Relaxed crystal structures

Ti2NbIn (Fm-3m), relaxed in PBEsol:
{"group": "Fm-3m", "cell": {"a": 6.534}, "sites": [["Nb", "4b", 0.5, 0.5, 0.5], ["In", "4a", 0, 0, 0], ["Ti", "8c", 0.25, 0.25, 0.25]]}

TiNbIn (P63/mmc), relaxed in r2SCAN:
{"group": "P6_3/mmc", "cell": {"a": 4.776, "c": 5.604}, "sites": [["Nb", "2a", 0, 0, 0], ["In", "2c", "1/3", "2/3", 0.25], ["Ti", "2d", "1/3", "2/3", 0.75]]}

NbIn (P4/nmm), relaxed in r2SCAN:
{"group": "P4/nmm", "origin": 2, "cell": {"a": 3.611, "c": 6.205}, "sites": [["Nb", "2c", 0.25, 0.25, 0.0965], ["In", "2c", 0.25, 0.25, 0.6284]]}

Sc2ReIn (P4/mmm), relaxed in r2SCAN:
{"group": "P4/mmm", "cell": {"a": 3.394, "c": 6.828}, "sites": [["Re", "1a", 0, 0, 0], ["In", "1b", 0, 0, 0.5], ["Sc", "2h", 0.5, 0.5, 0.2155]]}
